Relaxed structures: RuCrP2

Films of RuCrP2 were cut with (010) or (110) faces. Each has the bulk's composition, and bare surfaces. Indices refer to the conventional cell of the ordered crystal (Pmc21). The in-plane lattice was held at the bulk's, and all atoms relaxed.

RuCrP2 (Pmc21), relaxed in r2SCAN:
{"group": "Pmc2_1", "cell": {"a": 3.039, "b": 6.103, "c": 5.446}, "sites": [["Cr", "2a", 0, 0.0406, 0.9952], ["P", "2a", 0, 0.3031, 0.6816], ["P", "2b", 0.5, 0.1756, 0.3029], ["Ru", "2b", 0.5, 0.4403, 0.9966]]}

The (010) surface of RuCrP2 (Pmc21), 12.2 Å film, relaxed in r2SCAN:
16
Lattice="5.4477 0 0 0 3.0396 0 0 0 24.437" pbc="T T F"
Ru 2.591 1.52 6.671
P 1.073 0 7.294
P 4.307 1.52 8.111
Cr 2.707 0 8.914
Cr 0.005 0 9.367
P 1.658 1.52 10.263
P 3.748 0 11.014
Ru 5.444 1.52 11.861
Ru 2.72 1.52 12.576
P 1.024 0 13.423
P 4.382 1.52 14.174
Cr 2.729 0 15.07
Cr 5.431 0 15.523
P 1.583 1.52 16.326
P 3.797 0 17.143
Ru 5.315 1.52 17.766

The (010) surface of RuCrP2 (Pmc21), 12.2 Å film, relaxed in PBEsol:
16
Lattice="5.4425 0 0 0 2.9926 0 0 0 24.437" pbc="T T F"
Ru 2.582 1.496 6.696
P 1.042 0 7.329
P 4.332 1.496 8.097
Cr 2.716 0 8.917
Cr 0.018 0 9.4
P 1.668 1.496 10.281
P 3.733 0 11.004
Ru 5.421 1.496 11.864
Ru 2.7 1.496 12.573
P 1.012 0 13.433
P 4.389 1.496 14.156
Cr 2.74 0 15.037
Cr 5.437 0 15.52
P 1.611 1.496 16.34
P 3.763 0 17.108
Ru 5.303 1.496 17.741

The (110) surface of RuCrP2 (Pmc21), 8.1 Å film, spin-polarized, relaxed in r2SCAN:
24
Lattice="5.4477 0 0 0 6.8175 0 0 0 20.1009" pbc="T T F"
P 1.017 3.002 6.325
P 1.664 6.204 6.304
Cr 2.672 1.477 7.11
Cr 0.064 0.903 7.32
Ru 5.417 4.922 7.329
Ru 2.616 4.293 7.52
P 4.368 2.854 8.02
P 3.713 6.314 8.006
P 1.645 0.972 9.163
P 1.044 4.354 9.213
Ru 5.361 6.37 9.932
Cr 2.718 2.89 9.964
Cr 5.442 2.435 10.137
Ru 2.637 5.772 10.169
P 3.768 0.971 10.888
P 4.369 4.353 10.938
P 1.644 2.47 12.081
P 0.989 5.828 12.094
Ru 5.34 1.032 12.581
Ru 2.694 0.403 12.772
Cr 2.788 4.422 12.781
Cr 5.396 3.847 12.991
P 3.741 2.323 13.776
P 4.388 5.938 13.797

The (110) surface of RuCrP2 (Pmc21), 8.1 Å film, spin-polarized, relaxed in PBEsol (doubtful):
24
Lattice="5.4425 0 0 0 6.7726 0 0 0 20.1009" pbc="T T F"
P 0.972 3.064 6.46
P 1.72 6.302 6.453
Cr 2.568 1.571 7.378
Ru 5.411 5.035 7.376
Cr 0.132 1.052 7.532
Ru 2.622 4.336 7.589
P 3.677 6.413 8.014
P 4.398 2.921 8.087
P 1.682 0.967 9.305
P 1.002 4.296 9.253
Cr 2.738 2.875 9.93
Ru 5.346 6.369 9.899
Cr 0.017 2.414 10.171
Ru 2.624 5.693 10.201
P 3.723 0.994 10.848
P 4.403 4.322 10.796
P 1.677 2.368 12.014
P 0.955 5.65 12.087
Ru 5.343 0.953 12.512
Cr 2.854 4.237 12.569
Ru 2.69 0.254 12.724
Cr 5.289 3.719 12.723
P 3.693 2.226 13.641
P 4.441 5.76 13.648
